Relaxed surfaces of VMg13Ni4O18 (P4/nmm)

Miller indices refer to the conventional cell with roughly a = 8.9 Å, c = 8.4 Å. A slab's termination, or an adsorbate's site, needn't be the most stable one. Unless it was free, the lattice is the bulk crystal's, which may come from another functional.

A (001) slab with CO added as an adsorbate (1 C, 26 Mg, 8 Ni, 37 O and 2 V atoms), relaxed in r2SCAN with the first 36 atoms held:
74
Lattice="8.9122 0 0 0 8.913 0 0 0 20.879" pbc="T T F"
O 0.743 2.228 6.014
O 3.713 2.228 6.014
O 6.684 2.228 6.044
O 0.71 5.166 6.042
O 3.746 5.166 6.042
O 6.684 5.2 6.014
V 2.228 6.685 6.023
O 0.71 8.203 6.042
O 3.746 8.203 6.042
O 6.684 8.169 6.014
Mg 5.205 0.749 6.093
Mg 8.163 0.749 6.093
Mg 2.228 0.755 6.085
Mg 2.228 3.702 6.085
Mg 5.205 3.707 6.093
Mg 8.163 3.707 6.093
Mg 5.21 6.685 6.085
Mg 8.158 6.685 6.085
Ni 0.751 2.228 8.133
Ni 3.705 2.228 8.133
Mg 0.732 5.189 8.149
Mg 3.724 5.189 8.149
Ni 6.684 5.208 8.133
O 2.228 6.685 8.138
Mg 0.732 8.181 8.149
Mg 3.724 8.181 8.149
Ni 6.684 8.162 8.133
O 2.228 0.739 8.151
O 5.202 0.746 8.158
O 8.166 0.746 8.158
Mg 6.684 2.228 8.151
O 2.228 3.718 8.151
O 5.202 3.71 8.158
O 8.166 3.71 8.158
O 5.194 6.685 8.151
O 8.174 6.685 8.151
Mg 5.194 0.738 10.227
Mg 8.176 0.738 10.227
Ni 2.229 0.752 10.243
O 0.742 2.229 10.222
O 3.716 2.229 10.223
Ni 2.229 3.706 10.243
Mg 5.194 3.72 10.227
Mg 8.176 3.72 10.226
O 0.746 5.202 10.221
O 3.712 5.202 10.221
O 6.685 5.199 10.222
Mg 2.229 6.685 10.228
Ni 5.208 6.685 10.243
Ni 8.162 6.685 10.243
O 0.746 8.169 10.221
O 3.712 8.169 10.221
O 6.685 8.172 10.222
O 6.685 2.229 10.287
O 5.185 0.727 12.305
O 8.187 0.727 12.304
Mg 0.757 2.229 12.289
Mg 3.702 2.229 12.29
O 5.184 3.731 12.305
O 8.188 3.732 12.304
Mg 0.751 5.206 12.284
Mg 3.709 5.206 12.284
Mg 6.686 5.213 12.289
O 2.23 6.686 12.33
Mg 0.751 8.165 12.284
Mg 3.709 8.165 12.284
Mg 6.686 8.158 12.289
O 2.23 0.744 12.36
O 2.23 3.714 12.36
O 5.201 6.686 12.36
O 8.171 6.686 12.36
V 6.686 2.229 12.504
C 6.691 2.235 14.494
O 6.696 2.243 15.647

A (001) slab with CO added as an adsorbate (1 C, 26 Mg, 8 Ni, 37 O and 2 V atoms), relaxed in r2SCAN with the first 36 atoms held:
74
Lattice="8.9122 0 0 0 8.913 0 0 0 20.879" pbc="T T F"
O 0.743 2.228 6.014
O 3.713 2.228 6.014
O 6.684 2.228 6.044
O 0.71 5.166 6.042
O 3.746 5.166 6.042
O 6.684 5.2 6.014
V 2.228 6.685 6.023
O 0.71 8.203 6.042
O 3.746 8.203 6.042
O 6.684 8.169 6.014
Mg 5.205 0.749 6.093
Mg 8.163 0.749 6.093
Mg 2.228 0.755 6.085
Mg 2.228 3.702 6.085
Mg 5.205 3.707 6.093
Mg 8.163 3.707 6.093
Mg 5.21 6.685 6.085
Mg 8.158 6.685 6.085
Ni 0.751 2.228 8.133
Ni 3.705 2.228 8.133
Mg 0.732 5.189 8.149
Mg 3.724 5.189 8.149
Ni 6.684 5.208 8.133
O 2.228 6.685 8.138
Mg 0.732 8.181 8.149
Mg 3.724 8.181 8.149
Ni 6.684 8.162 8.133
O 2.228 0.739 8.151
O 5.202 0.746 8.158
O 8.166 0.746 8.158
Mg 6.684 2.228 8.151
O 2.228 3.718 8.151
O 5.202 3.71 8.158
O 8.166 3.71 8.158
O 5.194 6.685 8.151
O 8.174 6.685 8.151
Mg 5.188 0.732 10.224
Mg 8.181 0.733 10.225
Ni 2.228 0.751 10.241
O 0.743 2.233 10.217
O 3.713 2.233 10.217
Ni 2.228 3.71 10.242
Mg 5.19 3.724 10.23
Mg 8.179 3.724 10.23
O 0.744 5.203 10.223
O 3.713 5.203 10.223
O 6.684 5.197 10.227
Mg 2.228 6.685 10.228
Ni 5.21 6.689 10.248
Ni 8.159 6.689 10.248
O 0.748 8.167 10.218
O 3.709 8.166 10.218
O 6.685 8.173 10.23
O 6.684 2.225 10.291
O 5.162 0.736 12.286
O 8.208 0.735 12.29
Mg 0.762 2.23 12.281
Mg 3.696 2.23 12.281
O 5.186 3.728 12.319
O 8.183 3.727 12.317
Mg 0.748 5.208 12.287
Mg 3.709 5.208 12.288
Mg 6.685 5.221 12.299
O 2.228 6.686 12.33
Mg 0.751 8.167 12.283
Mg 3.706 8.167 12.282
Mg 6.685 8.176 12.323
O 2.229 0.745 12.358
V 6.685 2.228 12.447
O 2.228 3.717 12.36
O 5.199 6.691 12.365
O 8.17 6.69 12.365
C 6.683 1.432 14.599
O 6.697 2.594 14.716

A (001) slab with CO added as an adsorbate (1 C, 26 Mg, 8 Ni, 37 O and 2 V atoms), relaxed in r2SCAN with the first 36 atoms held:
74
Lattice="8.9122 0 0 0 8.913 0 0 0 20.879" pbc="T T F"
O 0.743 2.228 6.014
O 3.713 2.228 6.014
O 6.684 2.228 6.044
O 0.71 5.166 6.042
O 3.746 5.166 6.042
O 6.684 5.2 6.014
V 2.228 6.685 6.023
O 0.71 8.203 6.042
O 3.746 8.203 6.042
O 6.684 8.169 6.014
Mg 5.205 0.749 6.093
Mg 8.163 0.749 6.093
Mg 2.228 0.755 6.085
Mg 2.228 3.702 6.085
Mg 5.205 3.707 6.093
Mg 8.163 3.707 6.093
Mg 5.21 6.685 6.085
Mg 8.158 6.685 6.085
Ni 0.751 2.228 8.133
Ni 3.705 2.228 8.133
Mg 0.732 5.189 8.149
Mg 3.724 5.189 8.149
Ni 6.684 5.208 8.133
O 2.228 6.685 8.138
Mg 0.732 8.181 8.149
Mg 3.724 8.181 8.149
Ni 6.684 8.162 8.133
O 2.228 0.739 8.151
O 5.202 0.746 8.158
O 8.166 0.746 8.158
Mg 6.684 2.228 8.151
O 2.228 3.718 8.151
O 5.202 3.71 8.158
O 8.166 3.71 8.158
O 5.194 6.685 8.151
O 8.174 6.685 8.151
Mg 5.19 0.733 10.229
Mg 8.179 0.733 10.229
Ni 2.228 0.75 10.244
O 0.74 2.228 10.224
O 3.716 2.228 10.224
Ni 2.228 3.706 10.244
Mg 5.189 3.723 10.229
Mg 8.179 3.723 10.229
O 0.746 5.202 10.221
O 3.71 5.202 10.221
O 6.684 5.197 10.223
Mg 2.228 6.685 10.229
Ni 5.207 6.685 10.244
Ni 8.162 6.685 10.243
O 0.746 8.167 10.221
O 3.71 8.167 10.221
O 6.684 8.173 10.223
O 6.684 2.228 10.277
O 5.179 0.723 12.316
O 8.19 0.722 12.314
Mg 0.757 2.228 12.29
Mg 3.699 2.228 12.29
O 5.179 3.734 12.315
O 8.19 3.734 12.314
Mg 0.749 5.205 12.286
Mg 3.708 5.205 12.286
Mg 6.684 5.214 12.29
O 2.228 6.685 12.33
Mg 0.749 8.164 12.286
Mg 3.708 8.164 12.286
Mg 6.685 8.156 12.29
O 2.228 0.743 12.36
V 6.685 2.228 12.428
O 2.228 3.713 12.36
O 5.199 6.685 12.36
O 8.169 6.685 12.36
O 6.709 2.229 14.44
C 6.752 2.229 15.597

A (001) slab with H2O added as an adsorbate (2 H, 26 Mg, 8 Ni, 37 O and 2 V atoms), relaxed in r2SCAN with the first 36 atoms held:
75
Lattice="8.9122 0 0 0 8.913 0 0 0 20.879" pbc="T T F"
O 0.743 2.228 6.014
O 3.713 2.228 6.014
O 6.684 2.228 6.044
O 0.71 5.166 6.042
O 3.746 5.166 6.042
O 6.684 5.2 6.014
V 2.228 6.685 6.023
O 0.71 8.203 6.042
O 3.746 8.203 6.042
O 6.684 8.169 6.014
Mg 5.205 0.749 6.093
Mg 8.163 0.749 6.093
Mg 2.228 0.755 6.085
Mg 2.228 3.702 6.085
Mg 5.205 3.707 6.093
Mg 8.163 3.707 6.093
Mg 5.21 6.685 6.085
Mg 8.158 6.685 6.085
Ni 0.751 2.228 8.133
Ni 3.705 2.228 8.133
Mg 0.732 5.189 8.149
Mg 3.724 5.189 8.149
Ni 6.684 5.208 8.133
O 2.228 6.685 8.138
Mg 0.732 8.181 8.149
Mg 3.724 8.181 8.149
Ni 6.684 8.162 8.133
O 2.228 0.739 8.151
O 5.202 0.746 8.158
O 8.166 0.746 8.158
Mg 6.684 2.228 8.151
O 2.228 3.718 8.151
O 5.202 3.71 8.158
O 8.166 3.71 8.158
O 5.194 6.685 8.151
O 8.174 6.685 8.151
Ni 2.223 0.75 10.243
Mg 5.194 0.737 10.233
Mg 8.176 0.736 10.229
O 0.742 2.229 10.225
O 3.722 2.233 10.23
O 6.687 2.226 10.239
Ni 2.224 3.708 10.244
Mg 5.195 3.719 10.233
Mg 8.176 3.72 10.231
O 0.747 5.206 10.217
O 3.714 5.198 10.227
O 6.676 5.193 10.232
Mg 2.226 6.686 10.226
Ni 5.205 6.686 10.246
Ni 8.161 6.687 10.243
O 0.746 8.166 10.216
O 3.709 8.169 10.221
O 6.68 8.174 10.227
O 8.204 0.703 12.319
Mg 0.734 2.231 12.298
Mg 3.67 2.217 12.272
O 8.201 3.76 12.315
Mg 0.744 5.206 12.282
Mg 3.695 5.217 12.288
Mg 6.699 5.227 12.29
O 2.225 6.687 12.333
Mg 0.744 8.167 12.282
Mg 3.703 8.164 12.283
Mg 6.685 8.167 12.292
O 2.219 0.743 12.362
O 5.15 0.712 12.35
V 6.688 2.228 12.408
O 2.223 3.713 12.363
O 5.148 3.756 12.404
O 5.199 6.687 12.365
O 8.169 6.691 12.36
H 5.583 3.196 14.132
O 6.221 2.586 14.574
H 5.696 1.835 14.87

A (001) slab with H2O added as an adsorbate (2 H, 26 Mg, 8 Ni, 37 O and 2 V atoms), relaxed in r2SCAN with the first 36 atoms held:
75
Lattice="8.9122 0 0 0 8.913 0 0 0 20.879" pbc="T T F"
O 0.743 2.228 6.014
O 3.713 2.228 6.014
O 6.684 2.228 6.044
O 0.71 5.166 6.042
O 3.746 5.166 6.042
O 6.684 5.2 6.014
V 2.228 6.685 6.023
O 0.71 8.203 6.042
O 3.746 8.203 6.042
O 6.684 8.169 6.014
Mg 5.205 0.749 6.093
Mg 8.163 0.749 6.093
Mg 2.228 0.755 6.085
Mg 2.228 3.702 6.085
Mg 5.205 3.707 6.093
Mg 8.163 3.707 6.093
Mg 5.21 6.685 6.085
Mg 8.158 6.685 6.085
Ni 0.751 2.228 8.133
Ni 3.705 2.228 8.133
Mg 0.732 5.189 8.149
Mg 3.724 5.189 8.149
Ni 6.684 5.208 8.133
O 2.228 6.685 8.138
Mg 0.732 8.181 8.149
Mg 3.724 8.181 8.149
Ni 6.684 8.162 8.133
O 2.228 0.739 8.151
O 5.202 0.746 8.158
O 8.166 0.746 8.158
Mg 6.684 2.228 8.151
O 2.228 3.718 8.151
O 5.202 3.71 8.158
O 8.166 3.71 8.158
O 5.194 6.685 8.151
O 8.174 6.685 8.151
Mg 5.194 0.727 10.234
Mg 8.176 0.729 10.233
Ni 2.228 0.752 10.242
O 0.741 2.229 10.222
O 3.715 2.23 10.221
O 6.686 2.231 10.237
Ni 2.228 3.705 10.243
Mg 5.185 3.721 10.225
Mg 8.183 3.721 10.224
O 0.746 5.202 10.217
O 3.713 5.206 10.221
O 6.68 5.198 10.225
Mg 2.227 6.683 10.225
O 0.747 8.166 10.218
O 3.712 8.161 10.22
Ni 5.21 6.689 10.252
Ni 8.158 6.69 10.252
O 6.682 8.168 10.251
O 5.152 0.723 12.314
O 8.22 0.726 12.327
Mg 0.755 2.228 12.29
Mg 3.703 2.226 12.288
O 5.166 3.746 12.33
O 8.202 3.747 12.33
Mg 0.75 5.205 12.278
Mg 3.696 5.196 12.283
Mg 6.69 5.198 12.268
O 2.226 6.686 12.33
Mg 0.752 8.166 12.276
Mg 3.697 8.175 12.276
O 2.227 0.744 12.357
V 6.682 2.228 12.353
O 2.227 3.712 12.362
O 5.177 6.663 12.416
O 8.177 6.675 12.371
Mg 6.707 8.209 12.392
H 5.759 7.154 14.095
O 6.378 7.783 14.537
H 7.141 7.247 14.779

A (001) slab (26 Mg, 8 Ni, 36 O and 2 V atoms), relaxed in r2SCAN with the first 36 atoms held:
72
Lattice="8.9122 0 0 0 8.913 0 0 0 20.879" pbc="T T F"
O 0.743 2.228 6.014
O 3.713 2.228 6.014
O 6.684 2.228 6.044
O 0.71 5.166 6.042
O 3.746 5.166 6.042
O 6.684 5.2 6.014
V 2.228 6.685 6.023
O 0.71 8.203 6.042
O 3.746 8.203 6.042
O 6.684 8.169 6.014
Mg 5.205 0.749 6.093
Mg 8.163 0.749 6.093
Mg 2.228 0.755 6.085
Mg 2.228 3.702 6.085
Mg 5.205 3.707 6.093
Mg 8.163 3.707 6.093
Mg 5.21 6.685 6.085
Mg 8.158 6.685 6.085
Ni 0.751 2.228 8.133
Ni 3.705 2.228 8.133
Mg 0.732 5.189 8.149
Mg 3.724 5.189 8.149
Ni 6.684 5.208 8.133
O 2.228 6.685 8.138
Mg 0.732 8.181 8.149
Mg 3.724 8.181 8.149
Ni 6.684 8.162 8.133
O 2.228 0.739 8.151
O 5.202 0.746 8.158
O 8.166 0.746 8.158
Mg 6.684 2.228 8.151
O 2.228 3.718 8.151
O 5.202 3.71 8.158
O 8.166 3.71 8.158
O 5.194 6.685 8.151
O 8.174 6.685 8.151
Mg 5.189 0.733 10.229
Mg 8.18 0.733 10.229
Ni 2.227 0.751 10.245
O 0.739 2.229 10.227
O 3.719 2.229 10.228
O 6.686 2.228 10.24
Ni 2.228 3.706 10.246
Mg 5.189 3.724 10.229
Mg 8.18 3.725 10.229
O 0.746 5.204 10.22
O 3.71 5.203 10.221
O 6.683 5.195 10.227
Mg 2.228 6.685 10.228
Ni 5.207 6.685 10.246
Ni 8.161 6.686 10.245
O 0.746 8.167 10.22
O 3.709 8.168 10.221
O 6.684 8.175 10.227
O 5.166 0.712 12.336
O 8.203 0.71 12.333
Mg 0.753 2.229 12.292
Mg 3.699 2.229 12.291
O 5.167 3.747 12.339
O 8.202 3.749 12.334
Mg 0.748 5.207 12.285
Mg 3.706 5.207 12.285
Mg 6.685 5.214 12.292
O 2.227 6.686 12.335
Mg 0.748 8.165 12.285
Mg 3.707 8.165 12.285
Mg 6.684 8.16 12.292
O 2.227 0.745 12.364
V 6.682 2.231 12.356
O 2.227 3.714 12.363
O 5.199 6.687 12.362
O 8.168 6.686 12.364
